Relaxed structures: I-43d Cu15Si4(100) on Pm-3m SrZrO3(100)

1 cell of Cu15Si4(100) on 5 of SrZrO3(100), with [001] along [012]; the film is strained by −3.5% and −3.5% in the plane and +4.1% along its normal. The learned potential PET-MAD placed the film on the substrate, for up to three pairs of terminations. DFT then relaxed up to 6 Å on each side of the interface, with the rest of the substrate held and the rest of the film rigid, and the same atoms of each slab alone.

The strained slab of I-43d Cu15Si4(100) alone (75 Cu and 20 Si atoms), relaxed in r2SCAN+rVV10:
95
Lattice="4.1398 8.2797 0 -8.2797 4.1398 0 0 0 25.6" pbc="T T F"
Cu -6.155 6.602 6.917
Cu -2.298 9.505 6.966
Si 1.304 4.655 7.098
Cu -3.723 6.835 7.169
Si -1.453 7.37 7.198
Cu -4.743 9.386 7.179
Cu -0.979 5.108 7.509
Cu 0.834 6.886 7.58
Cu 3.09 7.921 7.819
Cu -2.063 1.866 7.914
Cu -3.23 4.044 7.884
Cu -0.127 9.194 7.994
Cu 0.07 2.908 8.1
Cu -5.357 3.108 8.216
Cu -7.265 4.825 8.321
Si -5.014 5.471 8.698
Si -3.407 10.718 8.697
Cu -5.571 7.838 8.903
Cu -3.04 8.325 8.953
Cu -2.573 6.006 9.207
Cu 2.502 6.049 9.284
Si -1.648 3.806 9.614
Cu 0.46 4.863 9.576
Cu -0.618 7.339 9.596
Si 1.547 8.295 9.59
Cu -3.438 2.205 9.965
Cu -0.849 1.651 10.054
Cu -1.614 9.81 10.212
Cu -6.746 6.331 10.343
Cu -6.233 3.929 10.417
Cu -3.84 4.496 10.622
Cu 3.754 7.65 10.586
Cu -4.44 6.846 10.808
Cu -3.915 9.452 10.886
Si 2.162 4.465 11.257
Cu -1.262 5.491 11.296
Cu 1.115 6.63 11.295
Si -2.286 7.647 11.275
Cu -0.056 3.456 11.67
Cu -0.06 8.683 11.677
Cu -2.417 3.163 12.041
Si 0.479 1.078 12.144
Si -4.765 2.739 12.103
Cu 2.293 8.896 12.058
Cu -5.413 4.955 12.535
Cu -3.013 11.293 12.535
Cu -3.156 5.894 12.776
Cu 3.013 6.215 12.775
Cu -4.212 8.125 12.925
Cu -6.441 7.069 13.074
Cu -1.983 9.18 13.074
Cu 0.899 5.185 13.313
Cu -1.043 6.924 13.314
Si -1.31 4.526 13.702
Si 1.167 7.585 13.703
Cu -0.874 2.194 13.781
Cu 0.73 9.913 13.783
Cu -3.668 3.981 14.153
Cu 3.523 8.127 14.154
Cu -6.862 5.179 14.532
Cu -1.564 11.072 14.531
Si -4.693 6.21 14.586
Si -3.731 10.038 14.586
Cu -2.956 7.872 15.042
Cu -5.467 8.372 15.045
Cu 0.456 3.618 15.209
Cu -0.6 8.488 15.21
Cu -0.072 6.053 15.36
Cu -2.482 5.571 15.516
Cu 2.338 6.534 15.514
Cu -1.857 3.22 15.821
Cu 1.711 8.885 15.825
Si -0.256 1.444 16.235
Si -4.029 2.387 16.232
Cu -5.048 4.514 16.212
Cu -3.378 11.733 16.212
Cu -6.265 6.515 16.592
Cu -2.163 9.73 16.589
Si 1.429 4.79 17.072
Cu -3.838 6.743 17.127
Si -1.573 7.312 17.073
Cu -4.59 9.499 17.129
Cu -0.923 5.088 17.438
Cu 0.78 7.011 17.44
Cu -3.147 4.203 17.747
Cu 3.002 7.905 17.75
Cu -2.14 1.916 17.893
Cu 0.09 3.015 17.968
Cu -0.227 9.091 17.958
Cu -5.33 3.1 18.282
Cu -7.229 4.863 18.283
Cu -5.508 7.699 18.613
Cu -2.915 8.545 18.608
Si -3.419 10.837 18.647
Si -5.002 5.407 18.657
